Relaxed structures from a DFT study of a vacancy of W in free-standing monolayer 2H-WTe2

They can include metastable forms and reference structures, such as a clean host or a free molecule. Learned potentials proposed many of the starting structures, and made any amorphous part.

A slab (Te72W35, charge -1, net moment 1 μB), relaxed in HSE06:
107
Lattice="21.1208 0 0 -10.5604 18.2912 0 0 0 20" pbc="T T F"
Te 3.57 2.07 8.121
Te -1.742 5.129 8.121
Te -7.001 14.223 8.098
Te 6.951 14.173 8.128
Te 5.211 17.216 8.132
Te 7.057 2.029 8.237
Te 10.575 2.031 8.201
Te 14.104 2.01 8.2
Te 1.769 5.107 8.208
Te 5.292 5.098 8.225
Te 8.817 5.084 8.188
Te 12.34 5.074 8.222
Te 15.867 5.071 8.214
Te -3.518 8.132 8.221
Te 0.006 8.138 8.223
Te 3.521 8.141 8.177
Te 7.047 8.132 8.206
Te 10.569 8.137 8.216
Te 14.087 8.126 8.184
Te -5.285 11.181 8.216
Te -1.766 11.181 8.181
Te 1.741 11.176 8.203
Te 5.262 11.157 8.209
Te 8.791 11.187 8.2
Te 12.331 11.192 8.221
Te -3.526 14.238 8.24
Te -0.015 14.216 8.194
Te 3.49 14.208 8.211
Te -5.286 17.272 8.192
Te -1.76 17.273 8.179
Te 1.738 17.269 8.216
Te 17.671 2.003 8.268
Te 10.55 14.261 8.257
Te 8.765 17.223 8.341
Te 0.061 2.004 8.368
Te -8.924 17.368 8.497
W 10.529 0.001 9.999
W 3.652 0.151 10
W 5.256 3.043 10
W 12.345 3.018 9.999
W 15.846 3.037 9.999
W 1.947 3.093 10.001
W 8.838 3.073 9.999
W -1.707 3.229 10
W -3.467 6.078 10
W -0.04 6.085 10
W 7.079 6.101 9.999
W 10.558 6.092 10
W 14.107 6.116 10
W 3.518 6.155 10
W 5.265 9.124 9.999
W 12.353 9.139 10
W 15.817 9.137 10
W -1.759 9.179 10
W 1.788 9.151 10
W 8.796 9.164 10
W -3.504 12.172 10
W -0.028 12.188 10
W 3.498 12.176 9.999
W 7.013 12.197 9.999
W 10.547 12.183 10
W -7.027 12.263 10
W -8.633 15.119 9.999
W 8.608 15.1 9.999
W -5.351 15.236 10
W 1.729 15.224 9.999
W 5.265 15.224 9.998
W -1.735 15.27 10
W -3.502 18.242 10
W 6.853 18.182 9.998
W 3.527 18.26 9.999
Te -8.926 17.37 11.498
Te 0.062 2.007 11.637
Te 17.672 2.002 11.729
Te 10.549 14.262 11.741
Te 8.766 17.224 11.651
Te 7.057 2.029 11.762
Te 10.575 2.031 11.798
Te 14.105 2.01 11.798
Te 1.769 5.108 11.792
Te 5.292 5.098 11.774
Te 8.817 5.084 11.811
Te 12.34 5.073 11.777
Te 15.866 5.07 11.786
Te -3.518 8.132 11.779
Te 0.007 8.139 11.777
Te 3.522 8.141 11.822
Te 7.047 8.132 11.793
Te 10.569 8.136 11.783
Te 14.086 8.125 11.816
Te -5.285 11.181 11.784
Te -1.766 11.181 11.818
Te 1.741 11.177 11.796
Te 5.262 11.157 11.789
Te 8.79 11.187 11.799
Te 12.33 11.192 11.779
Te -3.525 14.238 11.76
Te -0.014 14.216 11.804
Te 3.49 14.209 11.786
Te -5.285 17.272 11.807
Te -1.76 17.274 11.819
Te 1.738 17.269 11.781
Te 3.572 2.07 11.88
Te -1.742 5.128 11.88
Te -7.002 14.224 11.902
Te 6.95 14.173 11.868
Te 5.211 17.216 11.864

A slab (Te72W35, charge -1, net moment 3 μB), relaxed in HSE06:
107
Lattice="21.1208 0 0 -10.5604 18.2912 0 0 0 20" pbc="T T F"
Te 1.765 5.145 8.104
Te -5.214 17.248 8.109
Te 7.056 2.027 8.205
Te 10.573 2.037 8.194
Te 14.09 2.021 8.215
Te 17.632 1.989 8.222
Te -1.724 5.083 8.174
Te 5.281 5.098 8.205
Te 8.806 5.086 8.218
Te 12.334 5.083 8.205
Te 15.864 5.072 8.21
Te -3.52 8.123 8.204
Te -0.004 8.127 8.223
Te 3.525 8.135 8.215
Te 7.049 8.14 8.193
Te 10.568 8.143 8.205
Te 14.083 8.133 8.204
Te -5.284 11.18 8.204
Te -1.762 11.176 8.197
Te 1.744 11.174 8.191
Te 5.258 11.166 8.193
Te 8.795 11.196 8.216
Te 12.323 11.207 8.21
Te -3.52 14.223 8.221
Te -0.011 14.214 8.192
Te 3.489 14.21 8.215
Te 6.976 14.19 8.171
Te -7.016 14.253 8.177
Te 10.535 14.286 8.228
Te 5.211 17.24 8.17
Te 8.672 17.211 8.192
Te -1.75 17.276 8.214
Te 1.738 17.263 8.192
Te 3.528 2.034 8.27
Te 0.085 1.911 8.399
Te -8.832 17.394 8.375
W 10.573 0.013 9.999
W 8.82 3.035 9.999
W 12.322 3.05 9.999
W 15.864 3.037 9.998
W -1.758 3.112 10
W 5.331 3.078 10
W 1.799 3.281 10.001
W -3.484 6.089 9.999
W 0.039 6.066 10
W 3.487 6.09 10
W 7.036 6.123 9.999
W 10.578 6.109 9.999
W 14.096 6.098 9.999
W -5.28 9.145 9.999
W 5.297 9.149 9.999
W 8.799 9.149 9.999
W -1.776 9.155 9.999
W 1.761 9.162 9.999
W 12.328 9.163 9.999
W -7.027 12.226 10
W -3.518 12.177 9.999
W -0.005 12.19 9.999
W 3.497 12.165 9.999
W 6.993 12.184 9.998
W 10.561 12.225 9.999
W -8.739 15.218 10.001
W -1.744 15.235 9.999
W 1.723 15.239 9.999
W 5.257 15.23 9.997
W 8.676 15.184 9.998
W -5.278 15.29 10
W -6.822 18.207 10.002
W 6.917 18.228 9.994
W -3.535 18.269 9.999
W 3.484 18.257 9.999
Te 0.085 1.915 11.606
Te -8.822 17.393 11.636
Te 3.529 2.035 11.732
Te 7.057 2.027 11.794
Te 10.574 2.037 11.804
Te 14.09 2.021 11.782
Te 17.631 1.986 11.773
Te -1.725 5.083 11.825
Te 5.281 5.099 11.794
Te 8.806 5.086 11.78
Te 12.334 5.083 11.793
Te 15.864 5.071 11.787
Te -3.52 8.123 11.794
Te -0.004 8.128 11.776
Te 3.525 8.135 11.783
Te 7.049 8.141 11.804
Te 10.568 8.143 11.792
Te 14.083 8.133 11.793
Te -5.284 11.179 11.794
Te -1.762 11.176 11.801
Te 1.745 11.174 11.806
Te 5.258 11.166 11.804
Te 8.794 11.196 11.781
Te 12.322 11.206 11.788
Te -3.519 14.222 11.778
Te -0.01 14.214 11.806
Te 3.49 14.21 11.781
Te 6.975 14.189 11.824
Te -7.016 14.252 11.823
Te 10.533 14.285 11.771
Te 5.215 17.241 11.824
Te 8.682 17.214 11.79
Te -1.749 17.276 11.784
Te 1.739 17.263 11.806
Te 1.765 5.146 11.896
Te -5.211 17.248 11.892

A slab (Te72W35, charge -2, net moment 2 μB), relaxed in r2SCAN+rVV10:
107
Lattice="21.2283 0 0 -10.6142 18.3843 0 0 0 20" pbc="T T F"
Te 6.989 14.237 8.127
Te -7.054 14.331 8.141
Te 8.687 17.25 8.1
Te 7.101 2.047 8.237
Te 10.638 2.045 8.216
Te 14.184 2.027 8.2
Te 17.774 2.004 8.245
Te 3.597 2.081 8.16
Te -1.728 5.111 8.164
Te 1.783 5.119 8.208
Te 5.325 5.128 8.24
Te 8.87 5.118 8.196
Te 12.414 5.109 8.22
Te 15.962 5.094 8.231
Te -3.529 8.165 8.228
Te 0.005 8.164 8.246
Te 3.538 8.176 8.19
Te 7.089 8.185 8.208
Te 10.633 8.19 8.225
Te 14.168 8.177 8.198
Te -5.315 11.25 8.236
Te -1.78 11.234 8.195
Te 1.743 11.226 8.204
Te 5.28 11.214 8.207
Te 8.844 11.258 8.195
Te 12.393 11.272 8.224
Te -3.55 14.315 8.245
Te -0.023 14.286 8.209
Te 3.495 14.276 8.196
Te 5.23 17.316 8.153
Te -5.313 17.373 8.214
Te -1.771 17.365 8.194
Te 1.743 17.352 8.202
Te 10.606 14.379 8.26
Te 0.095 1.926 8.445
Te -8.97 17.51 8.484
W 3.676 0.145 10.039
W 15.951 3.032 10.003
W 1.969 3.14 10.038
W 5.31 3.064 10.018
W 8.884 3.093 10.008
W 12.424 3.052 10.004
W -1.721 3.173 10.027
W -3.469 6.11 10.016
W -0.008 6.094 10.024
W 7.125 6.149 10.007
W 10.627 6.128 10.006
W 14.18 6.15 10.009
W 3.526 6.178 10.014
W -1.776 9.22 10.016
W 1.799 9.199 10.011
W 5.294 9.175 10.004
W 8.846 9.225 10.002
W 12.422 9.208 10.008
W 15.913 9.183 10.014
W -3.519 12.248 10.016
W -0.026 12.241 10.009
W 3.505 12.242 9.999
W 7.044 12.245 9.995
W -7.074 12.34 10.015
W 10.6 12.272 10
W 8.652 15.241 9.973
W -8.712 15.282 10.018
W -5.361 15.327 10.023
W -1.757 15.346 10.012
W 1.742 15.307 10
W 5.276 15.281 9.98
W 6.964 18.28 9.963
W -3.513 18.356 10.014
W -0.014 18.374 10.006
W 3.509 18.361 9.998
Te 0.114 2.003 11.692
Te 17.76 1.969 11.75
Te 10.579 14.379 11.734
Te 8.815 17.313 11.671
Te -8.897 17.503 11.652
Te 7.111 2.05 11.789
Te 10.643 2.044 11.796
Te 14.185 2.021 11.803
Te 1.793 5.139 11.843
Te 5.332 5.136 11.785
Te 8.872 5.121 11.818
Te 12.411 5.106 11.793
Te 15.957 5.085 11.788
Te -3.531 8.166 11.804
Te 0.008 8.173 11.789
Te 3.545 8.185 11.829
Te 7.091 8.19 11.8
Te 10.628 8.191 11.786
Te 14.162 8.175 11.823
Te -5.316 11.248 11.794
Te -1.774 11.237 11.832
Te 1.753 11.235 11.809
Te 5.285 11.223 11.791
Te 8.839 11.262 11.801
Te 12.381 11.273 11.792
Te -3.543 14.313 11.789
Te -0.011 14.289 11.806
Te 3.51 14.284 11.79
Te 6.995 14.252 11.835
Te 5.257 17.313 11.806
Te -5.291 17.371 11.836
Te -1.761 17.367 11.828
Te 1.753 17.35 11.8
Te 3.619 2.093 11.9
Te -1.735 5.116 11.883
Te -7.061 14.329 11.9

A slab (Te72W35, charge -2, net moment 4 μB), relaxed in r2SCAN+rVV10:
107
Lattice="21.2283 0 0 -10.6142 18.3843 0 0 0 20" pbc="T T F"
Te -1.756 5.184 8.136
Te 1.76 5.185 8.138
Te 10.616 14.273 8.133
Te -5.269 17.337 8.126
Te 5.272 17.336 8.124
Te 7.064 2.032 8.212
Te 10.616 2.042 8.187
Te 14.169 2.032 8.21
Te 5.285 5.101 8.201
Te 8.838 5.1 8.215
Te 12.395 5.1 8.218
Te 15.948 5.101 8.201
Te -3.541 8.189 8.212
Te 0.002 8.198 8.212
Te 3.544 8.189 8.209
Te 7.074 8.169 8.207
Te 10.616 8.165 8.189
Te 14.159 8.168 8.205
Te -5.3 11.238 8.179
Te -1.763 11.249 8.198
Te 1.767 11.249 8.2
Te 5.304 11.238 8.179
Te 8.842 11.235 8.222
Te 12.39 11.235 8.224
Te -7.068 14.307 8.217
Te -3.533 14.293 8.217
Te 0.002 14.301 8.182
Te 3.537 14.293 8.215
Te 7.072 14.306 8.217
Te -1.766 17.361 8.213
Te 1.77 17.361 8.215
Te 3.486 2.005 8.268
Te 17.748 2.004 8.269
Te 0.002 2.071 8.319
Te -8.883 17.368 8.324
Te 8.882 17.365 8.32
W 10.615 0.02 9.999
W 8.857 3.043 10
W 12.377 3.04 10
W 5.304 3.069 10.001
W 15.928 3.068 10
W -1.765 3.266 10.001
W 1.771 3.264 10.001
W -3.509 6.139 10
W 0 6.144 10.001
W 3.515 6.143 10
W 7.052 6.123 10
W 10.615 6.138 9.999
W 14.183 6.126 10
W -5.312 9.22 10
W -1.769 9.221 10
W 1.774 9.218 10
W 5.313 9.22 10
W 8.858 9.171 10
W 12.376 9.169 10
W -7.03 12.244 10
W -3.543 12.235 10
W 3.548 12.237 9.999
W 7.035 12.242 10
W 0.001 12.279 9.999
W 10.615 12.295 10
W 8.91 15.204 10.001
W 12.322 15.204 10.002
W -1.743 15.307 9.999
W 1.748 15.305 9.999
W -5.284 15.37 10.001
W 5.286 15.371 10
W -6.949 18.258 10.002
W 6.952 18.256 10.001
W -3.564 18.353 10
W 3.57 18.355 10
Te 3.486 2.005 11.735
Te 17.747 2.004 11.733
Te 0.003 2.073 11.686
Te -8.881 17.367 11.681
Te 8.885 17.366 11.679
Te 7.065 2.032 11.788
Te 10.617 2.042 11.812
Te 14.169 2.032 11.789
Te 5.285 5.102 11.8
Te 8.838 5.1 11.784
Te 12.395 5.1 11.781
Te 15.947 5.101 11.8
Te -3.541 8.189 11.788
Te 0.002 8.198 11.789
Te 3.545 8.19 11.791
Te 7.074 8.169 11.792
Te 10.616 8.165 11.81
Te 14.159 8.168 11.794
Te -5.3 11.238 11.82
Te -1.763 11.25 11.801
Te 1.767 11.25 11.799
Te 5.304 11.238 11.82
Te 8.842 11.234 11.777
Te 12.39 11.234 11.776
Te -7.067 14.306 11.785
Te -3.532 14.293 11.782
Te 0.002 14.301 11.816
Te 3.536 14.293 11.784
Te 7.071 14.306 11.783
Te -1.765 17.361 11.786
Te 1.769 17.361 11.784
Te -1.756 5.184 11.866
Te 1.76 5.186 11.863
Te 10.615 14.272 11.869
Te -5.267 17.336 11.876
Te 5.271 17.336 11.876

A slab (Te72W35, charge -2, net moment 6 μB), relaxed in r2SCAN+rVV10:
107
Lattice="21.2283 0 0 -10.6142 18.3843 0 0 0 20" pbc="T T F"
Te -1.758 5.178 8.133
Te 1.762 5.178 8.132
Te -7.007 14.274 8.132
Te 7.01 14.272 8.133
Te -5.247 17.322 8.133
Te 5.252 17.32 8.135
Te 7.07 2.031 8.207
Te 10.618 2.046 8.198
Te 14.165 2.03 8.209
Te 5.292 5.107 8.208
Te 8.841 5.105 8.212
Te 12.394 5.105 8.213
Te 15.941 5.107 8.209
Te -3.538 8.182 8.206
Te 0.001 8.19 8.222
Te 3.541 8.181 8.205
Te 7.079 8.172 8.197
Te 10.616 8.182 8.213
Te 14.153 8.173 8.198
Te -5.297 11.231 8.206
Te -1.759 11.241 8.189
Te 1.761 11.24 8.189
Te 5.3 11.228 8.206
Te 8.839 11.252 8.207
Te 12.392 11.254 8.208
Te -3.519 14.292 8.221
Te 0.002 14.29 8.189
Te 3.523 14.29 8.222
Te -1.757 17.362 8.206
Te 1.762 17.361 8.206
Te 0.002 2.049 8.315
Te 3.492 2.016 8.269
Te 17.741 2.016 8.271
Te 10.615 14.357 8.271
Te -8.837 17.361 8.311
Te 8.842 17.361 8.315
W 10.617 0.011 10.001
W 5.318 3.07 10
W 8.849 3.051 10
W 12.386 3.051 10.001
W 15.916 3.07 10.002
W -1.75 3.262 10.001
W 1.757 3.262 10
W -3.504 6.14 10.001
W 0.002 6.125 10
W 3.507 6.139 10
W 7.066 6.138 10
W 10.617 6.131 10.001
W 14.168 6.139 10.001
W -1.779 9.223 10
W 1.781 9.221 10
W 5.316 9.187 10
W 8.833 9.202 10
W 12.399 9.203 10.001
W 15.915 9.19 10
W -3.516 12.235 10
W 3.519 12.233 10
W 10.616 12.249 10
W -7.049 12.282 10
W 0.001 12.257 10
W 7.052 12.279 10
W -8.664 15.239 9.999
W 8.666 15.236 10.001
W -5.307 15.324 10
W -1.737 15.317 10
W 1.741 15.316 10
W 5.31 15.321 10.001
W -6.913 18.274 9.999
W 6.916 18.274 10.002
W -3.542 18.355 10
W 3.546 18.353 10.001
Te 0.004 2.049 11.686
Te 3.492 2.016 11.73
Te 17.742 2.016 11.732
Te 10.616 14.358 11.729
Te -8.84 17.363 11.686
Te 8.84 17.358 11.689
Te 7.069 2.031 11.793
Te 10.617 2.045 11.804
Te 14.165 2.03 11.794
Te 5.292 5.106 11.792
Te 8.841 5.105 11.788
Te 12.393 5.105 11.789
Te 15.941 5.107 11.794
Te -3.538 8.183 11.795
Te 0.001 8.19 11.778
Te 3.54 8.181 11.794
Te 7.078 8.172 11.803
Te 10.616 8.182 11.788
Te 14.154 8.174 11.804
Te -5.297 11.231 11.794
Te -1.759 11.241 11.811
Te 1.761 11.24 11.811
Te 5.3 11.228 11.794
Te 8.839 11.252 11.793
Te 12.393 11.254 11.793
Te -3.52 14.292 11.779
Te 0.002 14.29 11.811
Te 3.522 14.289 11.779
Te -1.757 17.361 11.794
Te 1.761 17.36 11.795
Te -1.757 5.179 11.868
Te 1.762 5.178 11.868
Te -7.008 14.275 11.867
Te 7.01 14.271 11.868
Te -5.248 17.322 11.866
Te 5.251 17.32 11.868

A slab (Te72W35, charge -2, net moment 2 μB), relaxed in HSE06:
107
Lattice="21.1208 0 0 -10.5604 18.2912 0 0 0 20" pbc="T T F"
Te 3.591 2.075 8.126
Te -1.729 5.096 8.143
Te -7.018 14.247 8.113
Te 6.944 14.16 8.14
Te 7.071 2.035 8.222
Te 10.586 2.031 8.217
Te 14.114 2.009 8.204
Te 1.776 5.105 8.188
Te 5.299 5.105 8.233
Te 8.825 5.09 8.191
Te 12.348 5.077 8.216
Te 15.875 5.062 8.228
Te -3.515 8.125 8.213
Te 0.003 8.13 8.23
Te 3.52 8.138 8.18
Te 7.051 8.141 8.204
Te 10.574 8.146 8.228
Te 14.09 8.13 8.19
Te -5.291 11.188 8.229
Te -1.771 11.177 8.184
Te 1.736 11.172 8.199
Te 5.251 11.156 8.217
Te 8.791 11.198 8.2
Te 12.322 11.208 8.214
Te -3.529 14.239 8.224
Te -0.02 14.214 8.209
Te 3.481 14.204 8.206
Te 5.219 17.219 8.186
Te 8.717 17.181 8.239
Te -5.286 17.282 8.206
Te -1.76 17.275 8.185
Te 1.738 17.261 8.205
Te 17.682 1.976 8.262
Te 10.538 14.302 8.29
Te 0.104 1.978 8.367
Te -8.915 17.417 8.407
W 3.623 0.151 9.996
W 5.286 3.043 9.999
W 12.363 3.035 10.002
W 15.867 3.016 10.004
W 1.964 3.117 9.997
W 8.833 3.076 10.001
W -1.695 3.166 10.001
W -3.457 6.085 10.001
W -0.016 6.07 10
W 7.09 6.116 10
W 10.572 6.089 10.001
W 14.102 6.116 10.002
W 3.506 6.15 9.999
W 5.264 9.117 10.001
W 15.829 9.128 10.001
W -1.771 9.173 10.001
W 1.787 9.152 10
W 8.791 9.175 10.002
W 12.361 9.16 10.001
W -3.501 12.19 10
W -0.029 12.174 10.001
W 3.479 12.179 10.002
W 7.005 12.181 10.003
W 10.547 12.186 10.003
W -7.048 12.272 10.001
W 8.574 15.143 10.007
W -8.639 15.21 10.001
W -5.332 15.229 9.999
W 1.733 15.229 10.002
W 5.245 15.187 10.005
W -1.757 15.267 10
W 6.932 18.182 10.01
W -3.493 18.267 9.999
W -0.018 18.275 10.001
W 3.487 18.266 10.004
Te 0.105 1.971 11.628
Te -8.92 17.417 11.581
Te 17.685 1.981 11.748
Te 10.542 14.301 11.717
Te 7.069 2.035 11.776
Te 10.584 2.031 11.786
Te 14.112 2.01 11.803
Te 1.776 5.102 11.809
Te 5.298 5.103 11.766
Te 8.824 5.09 11.81
Te 12.347 5.078 11.788
Te 15.876 5.064 11.777
Te -3.515 8.126 11.789
Te 0.004 8.129 11.77
Te 3.519 8.137 11.82
Te 7.05 8.14 11.798
Te 10.574 8.145 11.775
Te 14.09 8.131 11.814
Te -5.291 11.189 11.772
Te -1.772 11.177 11.817
Te 1.735 11.17 11.803
Te 5.25 11.154 11.787
Te 8.791 11.196 11.805
Te 12.324 11.208 11.789
Te -3.53 14.239 11.776
Te -0.022 14.214 11.794
Te 3.478 14.202 11.8
Te 5.214 17.218 11.826
Te 8.703 17.175 11.796
Te -5.288 17.282 11.791
Te -1.762 17.275 11.816
Te 1.735 17.26 11.8
Te 3.59 2.074 11.868
Te -1.727 5.097 11.858
Te -7.017 14.247 11.887
Te 6.942 14.157 11.87

A slab (Te72W35, charge -2, net moment 6 μB), relaxed in HSE06:
107
Lattice="21.1208 0 0 -10.5604 18.2912 0 0 0 20" pbc="T T F"
Te -1.749 5.161 8.131
Te 1.75 5.159 8.132
Te -6.967 14.197 8.134
Te 6.97 14.198 8.134
Te -5.219 17.227 8.136
Te 5.22 17.228 8.134
Te 7.031 2.017 8.21
Te 10.561 2.034 8.198
Te 14.09 2.017 8.209
Te 5.263 5.081 8.209
Te 8.793 5.077 8.215
Te 12.329 5.077 8.216
Te 15.859 5.082 8.21
Te -3.522 8.143 8.208
Te 3.522 8.142 8.208
Te 7.042 8.13 8.198
Te 10.561 8.139 8.217
Te 14.08 8.13 8.198
Te 0 8.154 8.221
Te -5.271 11.171 8.21
Te -1.751 11.184 8.192
Te 1.752 11.184 8.192
Te 5.271 11.171 8.209
Te 8.792 11.194 8.21
Te 12.33 11.194 8.211
Te -3.5 14.215 8.222
Te 0 14.217 8.192
Te 3.5 14.215 8.22
Te -1.749 17.271 8.208
Te 1.749 17.271 8.208
Te 0.001 2.044 8.314
Te 3.472 2.004 8.28
Te 17.649 2.005 8.278
Te 10.561 14.284 8.282
Te -8.794 17.271 8.321
Te 8.798 17.273 8.324
W 10.56 0.011 10
W 8.802 3.032 10
W 12.32 3.032 10
W 5.293 3.057 10
W 15.828 3.057 9.999
W -1.74 3.257 9.996
W 1.741 3.256 9.998
W -3.488 6.112 9.999
W 0 6.106 9.999
W 3.489 6.112 9.999
W 7.026 6.107 10
W 10.561 6.097 10.001
W 14.095 6.107 10
W 5.29 9.14 10
W 15.832 9.14 10.001
W -1.769 9.176 10
W 1.77 9.175 10
W 8.785 9.154 10.001
W 12.337 9.154 10.001
W -7.013 12.215 10.002
W -3.498 12.173 10.001
W 0 12.194 10
W 3.499 12.173 10
W 7.013 12.215 10.001
W 10.561 12.179 10.001
W -8.61 15.156 10.002
W -5.272 15.238 10.002
W -1.73 15.236 10.001
W 1.731 15.236 10
W 5.272 15.238 10
W 8.611 15.157 10.002
W -6.873 18.171 10.001
W 6.873 18.172 10
W -3.523 18.257 10.001
W 3.524 18.258 10
Te 0 2.037 11.672
Te 3.471 2.005 11.721
Te 17.651 2.006 11.719
Te 10.561 14.283 11.721
Te -8.795 17.271 11.682
Te 8.793 17.271 11.684
Te 7.031 2.018 11.79
Te 10.561 2.034 11.802
Te 14.091 2.018 11.79
Te 5.262 5.082 11.79
Te 8.792 5.077 11.785
Te 12.329 5.077 11.785
Te 15.86 5.081 11.79
Te -3.521 8.141 11.792
Te 3.522 8.142 11.792
Te 7.041 8.129 11.802
Te 10.561 8.139 11.785
Te 14.08 8.129 11.803
Te 0.001 8.153 11.778
Te -5.27 11.17 11.792
Te -1.751 11.183 11.809
Te 1.752 11.183 11.808
Te 5.271 11.171 11.791
Te 8.792 11.194 11.792
Te 12.33 11.194 11.792
Te -3.499 14.215 11.781
Te 0.001 14.217 11.808
Te 3.5 14.215 11.78
Te -1.748 17.271 11.793
Te 1.749 17.271 11.792
Te -1.749 5.157 11.865
Te 1.75 5.158 11.866
Te -6.967 14.197 11.869
Te 6.967 14.197 11.868
Te -5.218 17.228 11.867
Te 5.219 17.228 11.866

A slab (Te72W35, charge -2, net moment 2 μB), relaxed in HSE06:
107
Lattice="21.1208 0 0 -10.5604 18.2912 0 0 0 20" pbc="T T F"
Te -1.756 5.159 8.11
Te 5.227 17.237 8.108
Te 3.508 2.015 8.206
Te 7.04 2.019 8.232
Te 10.565 2.03 8.189
Te 14.099 2.017 8.201
Te 1.74 5.118 8.191
Te 5.264 5.076 8.208
Te 8.798 5.076 8.203
Te 12.334 5.073 8.235
Te 15.866 5.075 8.201
Te -3.525 8.145 8.232
Te 0.003 8.148 8.211
Te 3.521 8.138 8.197
Te 7.038 8.128 8.223
Te 10.562 8.126 8.194
Te 14.085 8.127 8.196
Te -5.275 11.181 8.184
Te -1.76 11.187 8.19
Te 1.752 11.185 8.217
Te 5.274 11.176 8.187
Te 8.795 11.181 8.212
Te 12.329 11.179 8.239
Te -7.036 14.228 8.189
Te -3.524 14.225 8.237
Te -0.006 14.223 8.185
Te 3.508 14.214 8.206
Te 7.024 14.237 8.228
Te 10.56 14.21 8.153
Te -5.26 17.259 8.156
Te -1.757 17.268 8.194
Te 1.754 17.271 8.235
Te -0.014 2.024 8.314
Te 17.67 1.987 8.308
Te -8.846 17.294 8.341
Te 8.827 17.288 8.301
W 10.533 0.018 10
W 5.261 3.045 10.001
W 8.829 3.048 10
W 12.324 3.007 10
W 1.825 3.137 10.002
W 15.823 3.059 10
W -1.717 3.287 10.001
W -3.485 6.086 10.001
W -0.049 6.111 10.001
W 3.509 6.125 10.001
W 7.034 6.079 10
W 10.546 6.107 10
W 14.121 6.11 10.001
W 1.77 9.149 10.001
W 8.82 9.142 10
W 12.322 9.11 10.001
W -1.746 9.181 10.001
W 5.264 9.163 10
W 15.813 9.174 10.001
W -6.988 12.206 10.001
W -3.52 12.159 10.001
W -0.022 12.212 10
W 3.531 12.184 10
W 7.007 12.171 10
W 10.545 12.226 10
W 8.854 15.15 9.998
W 12.301 15.131 10
W -1.728 15.25 10
W 1.738 15.207 10
W -5.303 15.275 10.001
W 5.228 15.291 9.999
W 6.885 18.116 9.999
W -3.52 18.24 10
W -6.932 18.263 10.001
W 3.561 18.27 10
Te -0.011 2.034 11.7
Te 17.669 1.986 11.692
Te -8.845 17.294 11.661
Te 8.834 17.294 11.685
Te 3.51 2.015 11.796
Te 7.041 2.019 11.769
Te 10.565 2.03 11.811
Te 14.099 2.017 11.798
Te 1.74 5.119 11.812
Te 5.265 5.076 11.793
Te 8.798 5.076 11.797
Te 12.334 5.072 11.766
Te 15.866 5.074 11.8
Te -3.525 8.145 11.77
Te 0.003 8.148 11.791
Te 3.521 8.139 11.804
Te 7.038 8.128 11.778
Te 10.562 8.125 11.807
Te 14.084 8.126 11.806
Te -5.275 11.181 11.817
Te -1.759 11.188 11.811
Te 1.753 11.186 11.784
Te 5.274 11.176 11.814
Te 8.795 11.181 11.789
Te 12.328 11.179 11.762
Te -7.036 14.229 11.813
Te -3.524 14.226 11.764
Te -0.006 14.223 11.815
Te 3.508 14.214 11.794
Te 7.024 14.238 11.77
Te 10.559 14.212 11.846
Te -5.259 17.259 11.845
Te -1.756 17.269 11.806
Te 1.754 17.271 11.765
Te -1.756 5.158 11.892
Te 5.226 17.237 11.891

A slab (Te72W35, charge +1, net moment 3 μB), relaxed in HSE06:
107
Lattice="21.1208 0 0 -10.5604 18.2912 0 0 0 20" pbc="T T F"
Te -1.754 5.136 8.126
Te 1.752 5.133 8.133
Te -6.991 14.206 8.127
Te 6.99 14.207 8.132
Te -5.238 17.243 8.128
Te 5.235 17.242 8.126
Te 3.53 2.04 8.192
Te 7.046 2.022 8.222
Te 10.56 2.036 8.187
Te 14.074 2.022 8.216
Te 17.59 2.039 8.199
Te 5.274 5.092 8.216
Te 8.8 5.081 8.203
Te 12.321 5.081 8.208
Te 15.847 5.091 8.216
Te -3.527 8.139 8.206
Te 0 8.132 8.236
Te 3.526 8.138 8.202
Te 7.043 8.128 8.191
Te 10.56 8.13 8.203
Te 14.077 8.128 8.187
Te -5.275 11.169 8.2
Te -1.753 11.182 8.186
Te 1.751 11.182 8.19
Te 5.275 11.168 8.202
Te 8.788 11.178 8.216
Te 12.333 11.179 8.222
Te -3.519 14.226 8.242
Te -0.001 14.218 8.186
Te 3.517 14.225 8.236
Te 10.559 14.214 8.191
Te -1.75 17.276 8.201
Te 1.747 17.276 8.206
Te -0.005 1.977 8.486
Te -8.849 17.304 8.502
Te 8.846 17.307 8.486
W 3.742 0.015 10.001
W 10.555 0.021 10
W 17.38 0.004 10
W 5.272 3.049 10.001
W 8.819 3.045 10.001
W 12.305 3.04 10
W 15.841 3.048 10
W 1.874 3.225 10.001
W 19.247 3.236 10
W -0.003 6.041 10.001
W -3.476 6.101 10
W 3.478 6.104 10.001
W 7.043 6.111 10
W 10.557 6.099 10
W 14.081 6.115 10
W 5.295 9.137 10
W 8.79 9.137 10
W 12.333 9.132 10
W 15.82 9.139 10
W -1.78 9.173 10
W 1.782 9.169 10
W -7.008 12.233 10
W -3.51 12.158 10
W -0.003 12.196 10
W 3.51 12.163 10
W 7.013 12.228 10
W 10.556 12.202 10
W 12.419 15.043 10
W 8.704 15.055 9.999
W 1.726 15.246 10
W -5.335 15.275 10.001
W -1.724 15.252 10.001
W 5.326 15.273 10
W -3.538 18.244 10.001
W 3.539 18.251 10
Te -0.006 1.976 11.515
Te -8.849 17.304 11.499
Te 8.846 17.307 11.513
Te 3.53 2.04 11.809
Te 7.046 2.022 11.779
Te 10.56 2.036 11.814
Te 14.074 2.022 11.785
Te 17.59 2.038 11.802
Te 5.274 5.092 11.785
Te 8.8 5.081 11.797
Te 12.321 5.081 11.793
Te 15.847 5.091 11.784
Te -3.527 8.139 11.794
Te 0 8.132 11.764
Te 3.526 8.139 11.799
Te 7.043 8.128 11.81
Te 10.56 8.13 11.797
Te 14.077 8.128 11.814
Te -5.276 11.169 11.8
Te -1.753 11.182 11.814
Te 1.752 11.183 11.811
Te 5.275 11.169 11.798
Te 8.787 11.178 11.784
Te 12.333 11.179 11.779
Te -3.519 14.226 11.759
Te -0.001 14.218 11.814
Te 3.517 14.225 11.764
Te 10.559 14.214 11.809
Te -1.75 17.276 11.801
Te 1.748 17.276 11.794
Te -1.754 5.136 11.874
Te 1.752 5.133 11.868
Te -6.991 14.207 11.873
Te 6.991 14.207 11.868
Te -5.238 17.242 11.874
Te 5.235 17.242 11.874
